Relaxed point defects in Na6S5Se (P321)

Each is one defect in a periodic cell, named by the atoms that it adds and removes. Nearby atoms may have rearranged, and its site needn't be the most stable one. Unless it was free, the lattice is the bulk crystal's, which may come from another functional.

One interstitial Se atom (Na36S30Se7, charge +2), relaxed in r2SCAN+rVV10:
73
Lattice="0 0 10.2248 11.6002 6.6974 0 0 13.3947 0" pbc="T T T"
Na 2.605 8.914 0.047
Na 10.329 8.901 0.027
Na 6.437 11.105 0.003
Na 2.522 13.315 0.002
S 7.754 13.445 1.024
S 3.929 2.272 1.087
S 3.875 6.694 1.101
S 0.003 8.931 1.121
S 7.747 8.895 1.128
Se 7.661 17.728 1.133
S 11.584 20.078 1.102
Se -0.001 4.445 1.22
Se 3.885 11.165 1.238
Se 6.389 15.502 1.308
Na 1.337 6.771 2.614
Na 5.207 8.867 2.628
Na 1.229 11.143 2.616
Na 1.253 2.16 2.697
Na 5.007 4.618 2.741
Na 9.088 6.821 2.675
Na 8.989 11.057 2.692
Na 9.254 15.568 2.733
Na 5.094 13.282 2.873
S 10.335 13.343 4.045
S 10.299 17.88 4.034
S 2.552 4.459 4.072
S 6.464 6.681 4.053
S 2.605 8.944 4.064
S 10.336 8.94 4.072
S 6.436 11.137 4.086
S 2.571 13.373 4.091
S 6.465 15.604 4.154
Na 0.006 0.003 5.145
Na 0.011 4.454 5.143
Na 3.859 6.724 5.146
Na 0.038 8.928 5.115
Na 3.864 2.235 5.198
Na 7.748 4.484 5.159
Na 7.742 8.92 5.163
Na 3.851 11.13 5.167
Na 7.762 13.352 5.177
S 2.583 4.441 6.224
S 6.47 6.722 6.206
S 2.553 8.916 6.223
S 10.294 8.923 6.218
S 6.473 11.131 6.239
S 2.572 13.427 6.243
S 10.342 13.39 6.198
S 10.344 17.866 6.185
S 6.464 15.629 6.309
Na 9.205 15.632 7.464
Na 5.078 4.691 7.57
Na 1.325 6.623 7.64
Na 9.129 6.716 7.622
Na 9.132 11.139 7.639
Na 1.348 11.22 7.649
Na 5.082 13.191 7.591
Na 1.131 2.242 7.665
Na 5.073 8.939 7.662
Na 6.552 15.644 8.85
Se 0.053 8.931 9.037
Se 7.752 8.926 9.043
Se 3.735 2.254 9.062
S 0.003 4.454 9.137
S 7.81 4.614 9.139
S 0.009 0.005 9.169
S 3.857 6.725 9.167
S 3.875 11.153 9.155
S 7.836 13.269 9.165
Na 2.54 4.583 10.2
Na 6.372 6.772 10.212
Na 10.408 13.394 10.212
Na 10.412 17.87 10.208

One interstitial Se atom (Na36S30Se7, charge -2), loosely relaxed in r2SCAN+rVV10:
73
Lattice="0 0 10.2248 11.6002 6.6974 0 0 13.3947 0" pbc="T T T"
Na 2.766 4.214 0.038
Na 10.277 17.918 0.015
S 3.87 6.632 1.038
S 7.878 13.432 1.001
Se 0.112 4.581 1.132
S 0.069 9.049 1.091
S 7.707 8.986 1.091
Se 3.864 11.283 1.07
Se 7.601 17.744 1.131
S 11.338 6.767 1.192
S 3.734 15.225 1.633
Na 5.153 8.901 2.466
Na 9.085 11.224 2.527
Na 5.582 13.408 2.548
Na 1.186 2.277 2.572
Na 4.936 4.175 2.647
Na 8.915 6.741 2.556
Na 1.346 6.905 2.555
Na 1.259 11.451 2.573
Na 9.18 15.67 2.569
Se 2.989 13.745 3.38
S 2.387 4.648 3.851
S 6.705 15.656 3.899
S 6.407 6.694 3.983
S 2.678 8.931 4.007
S 10.273 9.024 4.05
S 6.674 11.164 3.988
S 10.411 13.533 4.022
S 10.223 17.978 4.042
Na 7.685 4.497 5.044
Na 3.893 6.633 4.995
Na 4.172 11.015 4.957
Na 7.734 8.911 5.092
Na 11.568 11.271 5.08
Na 7.859 13.464 5.101
Na 11.427 6.845 5.193
Na 0.158 9.207 5.187
S 1.908 12.068 5.337
Na 3.808 15.53 5.415
S 2.564 4.478 5.994
S 6.475 15.626 6.04
S 6.491 6.741 6.14
S 2.729 8.756 6.149
S 6.599 11.206 6.146
S 10.226 9.09 6.209
S 10.419 13.578 6.175
S 10.142 17.907 6.188
S 2.445 13.552 6.751
Na 5.242 4.565 7.546
Na 1.193 2.424 7.641
Na 1.425 6.596 7.584
Na 5.155 8.841 7.623
Na 9.089 11.348 7.624
Na 5.13 13.356 7.581
Na 8.88 15.718 7.607
Na 9.124 6.669 7.706
Na 1.436 11.219 7.832
Se 3.911 2.395 8.523
Se 0.016 8.969 9.005
Se 7.799 8.959 9.013
S 4.031 10.974 9.002
S 7.751 4.517 9.065
S 3.877 6.682 9.111
S 11.574 11.252 9.062
S 7.749 13.46 9.082
S 0.023 0.046 9.285
Na 2.708 13.614 9.945
Na 6.417 6.688 10.212
Na 2.647 8.907 10.203
Na 10.355 9.006 10.222
Na 6.496 11.244 10.169
Na 10.357 13.481 10.173
Na 6.108 15.519 10.216

One interstitial Se atom (Na36S30Se7, charge -4), relaxed in r2SCAN+rVV10:
73
Lattice="0 0 10.2248 11.6002 6.6974 0 0 13.3947 0" pbc="T T T"
Na 2.127 8.903 0.014
Na 2.517 13.357 0.001
Na 10.493 17.486 -0.001
Na 6.463 11.139 0.067
Na 10.425 13.82 0.181
S 3.824 2.28 1.076
S 3.82 6.74 1.071
S 11.586 6.735 1.091
S 7.748 8.838 1.142
Se 11.518 11.253 1.107
S 7.77 13.383 1.079
Se 7.708 17.822 1.193
Se 3.883 11.186 1.275
S 0.036 9.069 1.761
Na 9.084 6.713 2.468
Na 5.241 13.636 2.498
Na 1.253 2.225 2.584
Na 5.082 4.518 2.574
Na 5.228 8.861 2.646
Na 8.852 10.972 2.628
Na 1.222 6.862 2.67
Na 1.204 11.233 2.702
Na 9.162 15.587 2.739
S 10.208 13.065 3.813
S 6.691 16.1 3.924
S 2.565 4.489 4.009
S 6.333 6.675 4.025
S 10.373 8.969 4.005
S 2.707 8.927 4.053
S 2.124 13.455 4.077
S 10.284 17.959 4.091
S 6.71 10.528 4.331
Na 0.086 9.085 5.035
Na 0.038 4.499 5.057
Na 7.851 4.804 5.059
Na 3.821 6.682 5.103
Na 11.323 6.775 5.137
Na 3.881 11.12 5.101
Se 5.272 13.32 5.135
Na 7.859 13.307 5.096
Na 3.899 15.592 5.138
Na 7.995 8.507 5.233
S 10.468 13.553 5.941
S 6.648 16.138 6.049
S 2.596 4.414 6.163
S 6.304 6.726 6.186
S 2.678 8.895 6.205
S 10.402 9.086 6.165
S 2.101 13.344 6.201
S 10.219 18.046 6.246
S 6.824 10.682 6.436
Na 8.967 15.732 7.444
Na 1.212 2.14 7.61
Na 5.222 4.536 7.594
Na 1.321 6.606 7.553
Na 1.189 11.083 7.561
Na 5.046 8.912 7.669
Na 9.248 11.42 7.65
Na 9.024 6.659 7.796
Na 5.178 13.088 7.769
Se 11.495 15.445 8.442
Se 7.695 9.076 8.854
S 0.091 4.351 9.035
Se 3.884 15.574 8.981
S 7.728 4.512 9.086
S 3.856 6.701 9.145
S 7.704 13.366 9.148
S 3.764 11.056 9.194
S 11.547 20.019 9.159
Na 2.584 4.5 10.208
Na 6.418 6.745 10.206
Na 10.267 8.915 10.173
Na 6.498 15.601 10.172

One interstitial Se atom (Na36S30Se7, charge +1, atomic moments summing to 0.6 μB), loosely relaxed in r2SCAN+rVV10:
73
Lattice="0 0 10.2248 11.6002 6.6974 0 0 13.3947 0" pbc="T T T"
Na 6.417 6.754 0.013
Na 2.625 8.933 0.037
Na 10.329 8.898 0.028
Na 6.469 11.208 0.031
Na 10.38 17.896 0.002
Na 2.576 13.4 0.052
S 7.965 13.356 1.008
S 3.722 2.384 1.093
S 3.89 6.714 1.095
S 7.744 8.938 1.142
S 0.019 8.952 1.108
S 0.008 13.398 1.113
Se 7.73 17.834 1.099
Se 3.875 11.151 1.25
Se 11.595 11.153 1.194
Se 6.071 14.88 1.321
Na 5.109 4.469 2.603
Na 1.337 6.775 2.608
Na 9.057 6.767 2.606
Na 5.212 8.84 2.613
Na 1.204 11.143 2.607
Na 9.081 15.583 2.607
Na 1.263 2.165 2.667
Na 8.983 11.086 2.663
Na 4.998 13.137 3.101
S 2.579 4.458 4.032
S 6.465 6.636 4.03
S 10.323 13.364 4.011
S 10.264 17.856 4.018
S 2.606 8.944 4.059
S 10.326 8.937 4.05
S 6.441 11.069 4.126
S 2.498 13.343 4.13
S 6.392 15.473 4.175
Na 0.024 4.463 5.103
Na 3.879 6.706 5.096
Na 11.566 6.699 5.142
Na 0.017 8.939 5.073
Na 7.751 8.896 5.149
Na 7.714 17.816 5.147
Na 3.862 2.235 5.208
Na 3.834 11.107 5.248
Na 7.76 13.356 5.21
S 2.59 4.451 6.188
S 6.47 6.726 6.184
S 2.54 8.898 6.217
S 10.303 8.945 6.201
S 10.351 13.401 6.165
S 10.342 17.865 6.171
S 6.465 11.128 6.277
S 2.578 13.424 6.277
S 6.47 15.67 6.381
Na 9.177 15.656 7.502
Na 5.122 4.688 7.589
Na 1.348 6.637 7.606
Na 9.116 6.72 7.624
Na 9.134 11.181 7.646
Na 5.144 13.292 7.642
Na 1.159 2.247 7.666
Na 5.081 8.948 7.685
Na 1.353 11.261 7.682
Se 0.092 8.983 9.023
Se 3.737 2.358 9.055
S 0.012 4.454 9.108
S 7.839 4.647 9.07
Se 7.741 8.972 9.059
S 7.953 13.33 9.131
Na 6.592 15.717 9.073
S 3.886 6.768 9.16
S 3.905 11.215 9.169
S 0.039 13.415 9.183
Na 2.528 4.655 10.187
Na 10.509 13.424 10.158

One interstitial Se atom (Na36S30Se7, charge -1, atomic moments summing to 0.6 μB), loosely relaxed in r2SCAN+rVV10:
73
Lattice="0 0 10.2248 11.6002 6.6974 0 0 13.3947 0" pbc="T T T"
Na 2.695 4.326 0.028
S 7.834 13.437 1.019
Se 0.022 4.582 1.144
S 3.879 6.662 1.064
S 11.463 6.751 1.076
S 0.046 8.997 1.075
S 7.729 8.967 1.084
Se 3.9 11.203 1.056
Se 7.685 17.826 1.177
S 3.827 15.522 1.449
Na 1.222 2.361 2.528
Na 9.003 6.794 2.525
Na 5.186 8.889 2.477
Na 9.012 11.214 2.543
Na 1.218 11.26 2.472
Na 5.476 13.469 2.506
Na 5.036 4.355 2.617
Na 1.362 6.818 2.563
Na 9.113 15.617 2.557
Se 2.837 13.671 3.354
S 2.523 4.57 4.002
S 6.449 6.696 4.003
S 2.636 8.932 3.992
S 10.288 9.051 4.024
S 6.596 11.191 3.997
S 10.377 13.461 4.004
S 6.584 15.684 4.002
S 10.264 17.922 4.017
Na 0.014 4.548 5.104
Na 7.74 4.493 5.085
Na 3.899 6.692 5.054
Na 11.346 6.825 5.139
Na 7.732 8.925 5.088
Na 0.073 9.05 5.1
Na 4.159 10.917 5.066
S 2.054 12.379 5.145
Na 7.809 13.462 5.105
Na 3.863 15.615 5.179
S 2.589 4.511 6.15
S 2.632 8.865 6.146
S 6.482 15.645 6.149
S 6.476 6.72 6.161
S 10.242 9.053 6.186
S 6.593 11.187 6.159
S 10.378 13.512 6.159
S 10.285 17.878 6.171
S 2.63 13.64 6.727
Na 5.194 4.502 7.605
Na 1.379 6.65 7.616
Na 9.1 11.311 7.621
Na 8.94 15.697 7.621
Na 1.173 2.371 7.672
Na 9.047 6.618 7.688
Na 5.129 8.828 7.654
Na 1.427 11.276 7.721
Na 5.228 13.336 7.652
Se 3.864 2.26 8.757
Se 7.777 8.943 9.003
Se 0.036 8.996 8.991
S 3.999 10.997 8.992
S 7.712 4.464 9.099
S 0.004 4.55 9.074
S 3.871 6.648 9.135
S 7.766 13.456 9.097
S 11.539 6.729 9.153
Na 6.422 6.691 10.214
Na 2.636 8.887 10.188
Na 10.342 8.987 10.199
Na 6.512 11.224 10.156
Na 2.569 13.526 10.191
Na 10.331 13.488 10.158
Na 6.263 15.597 10.221
Na 10.285 17.907 10.209

One interstitial Se atom (Na36S30Se7, charge -3, atomic moments summing to 0.6 μB), loosely relaxed in r2SCAN+rVV10:
73
Lattice="0 0 10.2248 11.6002 6.6974 0 0 13.3947 0" pbc="T T T"
Na 6.419 15.634 0.037
Na 6.567 11 0.118
Na 2.414 13.347 0.146
Na 10.434 13.776 0.219
S 3.864 6.697 1.071
S 11.509 6.733 1.103
Se 11.517 11.228 1.095
Se 7.739 17.855 1.082
S 3.811 2.257 1.174
S 7.809 13.379 1.198
Se 3.917 11.211 1.252
S 7.653 8.821 1.383
S 0.141 9.06 1.675
Na 5.115 4.543 2.533
Na 9.034 6.745 2.509
Na 8.959 10.873 2.5
Na 1.277 2.223 2.559
Na 1.344 6.877 2.649
Na 5.119 8.842 2.565
Na 5.228 13.512 2.585
Na 9.298 15.726 2.613
Na 1.275 11.176 2.7
S 10.463 12.862 3.636
S 6.618 15.916 3.871
S 6.358 6.719 3.996
S 10.408 8.837 3.994
S 6.399 11.058 3.963
S 10.345 18.02 4.034
S 2.689 4.368 4.08
S 2.605 13.393 4.113
S 2.673 8.977 4.161
Na 7.982 13.373 4.156
Na 7.858 4.749 4.997
Na 7.784 8.858 5.049
Na 0.105 4.332 5.088
Na 3.833 6.672 5.146
Na 11.588 6.735 5.142
Na 3.904 11.217 5.188
Na 3.945 15.479 5.241
Na 0.087 9.083 5.264
S 10.487 13.422 5.736
S 6.445 16.106 5.965
S 10.281 8.974 6.144
S 6.503 11.102 6.074
S 2.626 4.342 6.234
S 6.387 6.742 6.151
S 10.243 18.029 6.187
S 2.775 8.932 6.306
S 2.436 13.361 6.266
Se 6.445 13.576 6.306
Na 1.223 6.554 7.512
Na 8.751 15.423 7.459
Na 1.155 11.055 7.648
Na 9.071 11.542 7.578
Na 1.079 2.157 7.712
Na 5.144 4.644 7.675
Na 9.012 6.691 7.663
Na 5.119 8.918 7.71
Na 4.724 13.117 8.271
Se 11.328 15.388 8.355
Se 7.757 9.059 8.654
S 7.676 4.492 9.013
S 11.569 11.071 9.017
Se 3.728 2.262 9.099
S 3.829 6.727 9.15
S 3.6 10.915 9.228
S 11.514 19.995 9.182
S 7.413 13.385 9.267
Na 6.492 6.867 10.147
Na 2.053 8.762 10.088
Na 2.499 4.559 10.223
Na 10.101 8.907 10.193
Na 10.488 17.461 10.157

One interstitial S atom (Na36S31Se6, charge +2), loosely relaxed in r2SCAN+rVV10:
73
Lattice="0 0 10.2248 11.6002 6.6974 0 0 13.3947 0" pbc="T T T"
Na 6.444 6.707 0.003
Na 2.527 8.866 0.007
Na 10.31 8.923 0.038
Na 6.512 11.165 0.025
Na 10.278 13.349 0.045
Na 10.306 17.773 0.018
S 3.941 2.401 0.979
S 3.896 6.724 1.056
S 7.73 8.921 1.125
S 7.73 13.387 1.092
S 11.597 15.602 1.131
S 11.538 20.051 1.064
Se 0.034 4.44 1.219
Se 7.717 4.465 1.195
Se 3.891 11.135 1.197
S 3.021 14.086 1.468
Na 1.317 6.775 2.594
Na 9.018 6.767 2.636
Na 5.229 8.845 2.632
Na 1.201 11.143 2.607
Na 8.953 11.142 2.618
Na 9.081 15.557 2.599
Na 5.125 4.581 2.695
Na 1.157 2.211 2.832
Na 5.374 13.362 2.795
S 2.544 4.472 4.033
S 6.461 6.694 4.036
S 2.61 8.952 4.021
S 10.32 13.366 4.043
S 6.472 15.664 4.042
S 10.289 17.868 4.035
S 10.282 8.929 4.09
S 6.442 11.138 4.086
S 2.612 13.439 4.37
Na 7.733 4.487 5.11
Na 3.875 6.701 5.109
Na 0.001 8.915 5.072
Na 7.731 8.933 5.148
Na 11.566 11.165 5.137
Na 3.89 2.264 5.183
Na 11.559 6.675 5.206
Na 3.882 11.132 5.193
Na 7.767 13.391 5.151
S 2.597 4.446 6.184
S 6.457 6.742 6.187
S 2.567 8.886 6.175
S 10.27 8.917 6.238
S 6.472 11.144 6.234
S 10.328 13.419 6.199
S 6.422 15.635 6.195
S 10.284 17.815 6.188
S 2.512 13.295 6.498
Na 1.155 2.336 7.585
Na 5.267 4.652 7.611
Na 1.307 6.622 7.601
Na 8.996 6.629 7.622
Na 5.125 8.899 7.617
Na 1.209 11 7.558
Na 5.307 13.316 7.603
Na 8.958 15.609 7.62
Na 9.074 11.224 7.653
Se 3.972 2.448 8.968
Se 7.751 8.931 9.048
Se 11.563 15.538 9.044
S 7.758 4.482 9.12
S 3.899 6.757 9.128
S 11.585 11.135 9.137
S 11.458 6.648 9.195
S 3.916 11.048 9.179
S 7.739 13.354 9.16
Na 2.502 13.311 9.255
Na 2.511 4.666 10.128
Na 6.62 15.594 10.146

One interstitial S atom (Na36S31Se6, charge -2), loosely relaxed in r2SCAN+rVV10:
73
Lattice="0 0 10.2248 11.6002 6.6974 0 0 13.3947 0" pbc="T T T"
Na 2.7 4.335 0.025
Na 6.442 6.711 0.004
Na 10.384 8.907 0.035
Na 10.345 17.909 0.024
Na 2.662 13.477 0.063
S 7.666 13.529 0.785
S 3.823 6.736 1.013
S 0.059 8.892 1.03
S 7.766 9.02 1.111
Se 3.833 11.057 1.119
S 0.112 13.41 1.075
Se 0.047 4.457 1.2
Se 7.859 4.695 1.408
S 4.352 15.681 1.59
Na 9.242 15.657 2.329
Na 5.1 4.811 2.495
Na 1.319 6.762 2.571
Na 9.172 6.892 2.618
Na 5.237 8.774 2.581
Na 1.156 11.069 2.56
Na 8.832 11.419 2.554
Na 5.138 13.133 2.595
Na 1.669 2.172 2.692
S 7.057 14.774 3.434
S 5.254 15.779 3.561
S 2.487 13.116 3.905
S 2.546 4.607 3.983
S 2.611 8.895 3.998
S 10.429 8.981 4.03
S 6.406 10.932 3.999
S 10.364 13.398 3.984
S 6.582 6.598 4.119
S 10.217 17.861 4.076
Na 7.548 17.388 4.857
Na 0.014 4.488 5.034
Na 3.929 6.697 5.147
Na 7.793 8.881 5.113
Na 3.895 11.11 5.114
Na 0.005 13.348 5.076
Na 11.597 15.611 5.107
Na 7.663 13.587 5.686
Na 3.991 15.688 5.932
S 2.586 13.376 6.038
S 2.524 4.547 6.129
S 6.493 11.129 6.137
S 10.353 13.371 6.135
S 10.297 8.835 6.176
S 2.57 8.912 6.151
S 10.422 17.808 6.217
S 6.445 6.76 6.257
S 6.556 15.813 6.74
Na 1.118 2.203 7.641
Na 8.984 6.428 7.641
Na 1.321 6.609 7.604
Na 5.137 8.967 7.598
Na 9.186 11.067 7.592
Na 1.39 11.316 7.607
Na 5.191 13.433 7.683
Na 8.976 15.677 7.743
Na 5.211 4.493 7.757
Se 3.573 2.173 8.833
S 7.901 13.105 8.877
Se 7.786 8.85 9.031
Se 0.031 8.97 8.954
S 3.903 11.144 9.042
S 0.054 4.482 9.118
S 3.896 6.703 9.091
S 11.565 20.055 9.149
S 7.721 17.808 9.347
Na 6.271 15.538 9.764
Na 2.6 8.892 10.095
Na 6.477 11.179 10.133
Na 10.298 13.361 10.134

One interstitial S atom (Na36S31Se6, charge -4), relaxed in r2SCAN+rVV10:
73
Lattice="0 0 10.2248 11.6002 6.6974 0 0 13.3947 0" pbc="T T T"
Na 6.729 6.374 0.02
Na 10.23 8.882 0.024
Na 2.64 8.847 0.077
Na 10.417 13.361 0.065
S 11.561 6.704 1.001
S 7.853 13.425 1.01
S 4.158 6.772 1.142
S 7.633 9.019 1.116
Se 3.662 11.222 1.172
S 0.183 8.647 1.25
Se 11.481 11.062 1.327
Se 8.25 17.859 1.733
S 3.536 2.99 1.824
Na 1.623 6.457 2.499
Na 5.103 9.007 2.543
Na 0.793 11.055 2.491
Na 8.864 11.201 2.54
Na 4.794 13.92 2.471
Na 1.199 1.99 2.608
Na 5.578 4.501 2.686
Na 8.978 6.872 2.707
Na 9.188 15.443 2.688
S 2.871 4.04 3.571
S 2.364 13.045 3.817
S 6.259 6.932 3.951
S 6.595 15.42 3.972
S 2.525 8.792 4.057
S 10.327 8.977 4.061
S 6.391 11.163 4.058
S 10.468 13.21 4.08
S 9.962 17.828 4.175
Na 0.343 4.373 5.036
Na 3.82 11.075 5.029
Na 3.721 6.402 5.112
Na 0.012 8.878 5.128
Na 7.7 8.938 5.096
Na 7.808 13.256 5.101
Na 11.544 19.981 5.117
Na 3.829 2.456 5.531
Na 7.613 17.754 5.475
S 2.595 13.429 5.931
S 6.382 6.738 6.08
S 6.469 15.36 6.105
S 10.23 8.85 6.202
S 2.63 8.851 6.204
S 6.449 11.054 6.214
S 10.314 13.348 6.224
S 10.7 17.76 6.372
S 2.416 4.572 6.694
Na 9.024 6.551 7.464
Na 8.976 15.692 7.537
Na 1.053 2.304 7.649
Na 1.489 11.248 7.633
Na 5.229 13.299 7.558
Na 5.049 4.637 7.68
Na 5.082 8.796 7.661
Na 9.153 11.185 7.704
Na 1.262 6.715 7.754
S 7.596 4.525 8.427
Se 3.696 2.276 8.562
Se 7.672 8.979 9.045
S 11.531 6.724 9.076
S 3.842 11.021 9.103
S 8.049 13.369 9.094
S 3.899 6.734 9.24
Se 0.007 9.06 9.206
S 11.577 11.128 9.25
Na 9.951 17.993 9.83
Na 2.621 4.446 9.983
S 4.938 14.417 9.988
Na 2.485 13.514 10.132
Na 6.339 11.413 10.187
Na 7.021 16 10.213

One interstitial S atom (Na36S31Se6, charge -1, atomic moments summing to 0.6 μB), relaxed in r2SCAN+rVV10:
73
Lattice="0 0 10.2248 11.6002 6.6974 0 0 13.3947 0" pbc="T T T"
Na 10.397 8.888 0.032
Na 2.675 13.514 0.016
S 3.83 6.817 0.951
S 0.041 8.925 1.037
S 7.803 13.366 1.038
S 7.779 8.932 1.108
S 0.105 13.391 1.067
Se 0.136 4.417 1.2
Se 7.802 4.546 1.163
Se 3.859 11.158 1.154
S 4.258 15.783 1.603
Na 5.131 4.961 2.372
Na 9.197 15.601 2.381
Na 1.293 6.797 2.546
Na 9.135 6.776 2.571
Na 5.233 8.878 2.555
Na 1.199 11.102 2.554
Na 8.99 11.168 2.577
Na 5.186 13.297 2.648
Na 1.589 2.156 2.708
S 4.952 16.091 3.625
S 6.85 15.245 3.673
S 2.427 4.613 3.948
S 6.554 6.695 4.028
S 2.608 8.895 3.989
S 10.401 8.927 4.034
S 2.527 13.152 3.96
S 10.25 13.398 4.041
S 10.242 17.839 3.998
S 6.469 11.066 4.069
Na 7.621 17.633 5.049
Na 3.908 6.658 5.102
Na 7.796 8.881 5.127
Na 3.897 11.071 5.112
Na 11.561 11.169 5.084
Na 11.594 15.613 5.099
Na 11.587 20.028 5.072
Na 7.716 13.312 5.335
Na 3.861 15.515 5.966
S 2.539 4.484 6.083
S 2.561 8.858 6.144
S 2.523 13.233 6.107
S 10.301 17.802 6.15
S 6.47 6.651 6.174
S 10.309 8.879 6.19
S 6.473 11.04 6.224
S 10.346 13.392 6.193
S 6.542 15.532 6.485
Na 1.355 6.558 7.603
Na 9.075 6.574 7.61
Na 5.111 8.897 7.61
Na 1.35 11.205 7.617
Na 1.193 2.208 7.684
Na 5.237 4.413 7.655
Na 9.139 11.19 7.67
Na 5.232 13.312 7.73
Na 8.972 15.607 7.673
Se 3.796 15.58 8.826
S 3.903 6.689 9.035
Se 0.022 8.896 8.961
Se 7.801 8.932 9.025
S 0.054 4.445 9.118
S 3.919 11.136 9.077
S 7.829 13.321 9.116
S 0.039 13.366 9.137
S 7.775 17.868 9.094
Na 6.453 6.723 10.114
Na 2.599 8.944 10.108
Na 6.395 15.582 10.106
Na 2.75 4.354 10.213
Na 6.491 11.175 10.216
Na 10.359 13.333 10.205
Na 10.369 17.893 10.171

One interstitial S atom (Na36S31Se6, charge -3, atomic moments summing to 0.6 μB), relaxed in r2SCAN+rVV10:
73
Lattice="0 0 10.2248 11.6002 6.6974 0 0 13.3947 0" pbc="T T T"
Na 10.236 8.882 0.017
Na 2.602 8.827 0.055
Na 10.419 13.354 0.053
S 7.88 13.403 1.021
S 11.513 20.014 1.014
S 0.063 8.825 1.128
S 7.667 8.988 1.128
S 4.015 6.769 1.176
Se 3.751 11.142 1.176
Se 11.5 11.07 1.296
Se 7.907 17.876 1.482
S 3.459 2.931 1.843
Na 1.509 6.498 2.529
Na 1.127 11.026 2.542
Na 4.874 13.931 2.506
Na 1.131 1.967 2.609
Na 5.373 4.561 2.647
Na 9.016 6.782 2.62
Na 5.181 8.91 2.565
Na 8.89 11.185 2.552
Na 9.144 15.519 2.608
S 2.795 4.025 3.564
S 2.45 13.112 3.894
S 6.404 11.186 4.044
S 10.451 13.241 4.048
S 6.646 15.593 3.984
S 6.416 6.778 4.066
S 2.614 8.756 4.057
S 10.3 8.965 4.062
S 10.287 17.829 4.061
Na 0.346 4.378 5.079
Na 3.756 6.364 5.141
Na 0.035 8.86 5.11
Na 7.711 8.958 5.12
Na 3.852 11.08 5.054
Na 7.789 13.342 5.074
Na 11.585 20.068 5.113
Na 7.74 4.475 5.203
Na 3.808 2.435 5.49
S 2.589 13.401 6.028
S 6.494 15.534 6.12
S 6.409 6.764 6.207
S 2.571 8.883 6.205
S 10.256 8.882 6.208
S 6.46 11.113 6.203
S 10.327 13.375 6.195
S 10.457 17.818 6.209
S 2.504 4.539 6.716
Na 8.994 6.639 7.592
Na 1.383 11.243 7.598
Na 5.21 13.335 7.559
Na 8.967 15.662 7.559
Na 1.102 2.303 7.665
Na 5.184 4.573 7.681
Na 1.302 6.641 7.743
Na 5.028 8.86 7.689
Na 9.141 11.214 7.674
Se 3.75 2.288 8.604
S 7.755 4.517 8.709
Se 0.027 8.966 9.049
S 11.493 6.697 9.086
Se 7.648 9.01 9.056
S 3.762 11.006 9.1
S 8.027 13.387 9.101
S 11.554 11.114 9.218
S 3.924 6.707 9.257
Na 2.607 4.436 10.005
S 4.821 14.287 10.042
Na 2.417 13.401 10.143
Na 6.871 15.819 10.145
Na 10.158 17.846 10.107
Na 6.566 6.533 10.22
Na 6.327 11.426 10.162

Na in place of one Se atom (Na37S30Se5, charge -1), relaxed in r2SCAN+rVV10:
72
Lattice="0 0 10.2248 11.6002 6.6974 0 0 13.3947 0" pbc="T T T"
Na 10.209 13.298 0.272
S 3.822 6.704 1.023
S 11.566 6.78 1.016
S 7.714 8.926 1.023
S 3.809 2.266 1.051
Se 7.71 4.471 1.143
S 7.498 13.45 1.068
S 0.124 9.322 1.174
Se 3.862 11.17 1.194
Na 0.101 4.292 2.159
Na 9.207 15.483 2.447
Na 9.076 6.697 2.548
Na 1.332 7.183 2.455
Na 8.609 11.212 2.475
Na 1.54 1.79 2.644
Na 5.109 4.413 2.56
Na 5.174 8.894 2.585
Na 5.188 13.448 2.626
Na 1.274 11.242 2.666
S 10.451 13.064 3.14
S 10.461 8.872 3.801
S 2.552 4.356 3.861
S 6.456 6.661 3.979
S 6.534 15.573 4.007
S 10.347 17.824 4.037
S 2.638 9 4.074
S 6.4 11.169 4.079
S 2.69 13.264 4.134
Na 8.249 13.379 5.046
Na 3.809 6.671 5.071
Na 7.787 8.953 5.082
Na 11.48 15.357 5.051
Na 3.886 15.593 5.142
Na 7.758 17.817 5.064
Na 11.414 11.654 5.239
Na 0.033 13.397 5.171
Na 3.927 11.113 5.255
S 10.378 9.069 5.945
S 2.517 4.422 6.017
S 6.443 6.725 6.129
S 2.574 8.882 6.217
S 6.564 11.158 6.22
S 6.418 15.608 6.154
S 10.293 17.91 6.185
S 2.587 13.384 6.276
S 10.382 13.644 6.738
Na 5.183 4.525 7.562
Na 9.037 6.677 7.566
Na 5.074 8.955 7.589
Na 1.197 11.016 7.621
Na 5.259 13.316 7.587
Na 1.081 2.443 7.723
Na 8.881 15.635 7.703
Na 1.145 6.443 7.905
Na 9.322 11.44 7.899
Se 7.7 9.009 8.936
Se 3.831 2.211 8.965
S 7.688 4.541 9.059
S 3.845 6.735 9.09
S 3.799 11.149 9.106
Se 11.41 15.421 9.136
S 11.589 20.068 9.087
S 7.623 13.418 9.155
S 0.043 4.342 9.67
Na 2.512 8.947 10.128
Na 10.252 8.854 10.135
Na 6.382 11.212 10.136
Na 2.528 13.363 10.11
Na 10.298 17.902 10.148
Na 2.639 4.492 10.164
Na 6.393 6.728 10.171
Na 6.401 15.654 10.165
